Relaxed crystal structures

Rb6Si10O23 (Amm2), relaxed in r2SCAN+rVV10:
{"group": "Amm2", "cell": {"a": 7.989, "b": 16.192, "c": 9.278}, "sites": [["Rb", "2a", 0, 0, 0], ["Rb", "2b", 0.5, 0, 0.0077], ["Rb", "4d", 0, 0.1217, 0.636], ["Rb", "4e", 0.5, 0.118, 0.6492], ["Si", "4c", 0.2013, 0, 0.3552], ["Si", "8f", 0.1906, 0.1953, 0.9744], ["Si", "8f", 0.3121, 0.1741, 0.2752], ["O", "2a", 0, 0, 0.3248], ["O", "4c", 0.2499, 0, 0.5189], ["O", "4d", 0, 0.1858, 0.0394], ["O", "4e", 0.5, 0.1874, 0.3385], ["O", "8f", 0.1858, 0.2147, 0.3902], ["O", "8f", 0.2499, 0.1202, 0.8809], ["O", "8f", 0.273, 0.0772, 0.2564], ["O", "8f", 0.3032, 0.2175, 0.1189]]}

La2SiO5 (P21/c), relaxed in r2SCAN+rVV10:
{"group": "P2_1/c", "cell": {"a": 9.296, "b": 7.462, "c": 7.029, "beta": 108.54}, "sites": [["La", "4e", 0.0132, 0.1238, 0.2348], ["La", "4e", 0.3895, 0.1529, 0.0938], ["Si", "4e", 0.2985, 0.5799, 0.0426], ["O", "4e", 0.1139, 0.1263, 0.9548], ["O", "4e", 0.1193, 0.6333, 0.9938], ["O", "4e", 0.2946, 0.0683, 0.3672], ["O", "4e", 0.3629, 0.0371, 0.7492], ["O", "4e", 0.4064, 0.751, 0.057]]}

Sr5Si2P (I4/mcm), relaxed in r2SCAN+rVV10:
{"group": "I4/mcm", "cell": {"a": 8.046, "c": 15.076}, "sites": [["Sr", "4c", 0, 0, 0], ["Sr", "16l", 0.1757, 0.6757, 0.1451], ["Si", "8h", 0.3907, 0.8907, 0], ["P", "4a", 0, 0, 0.25]]}
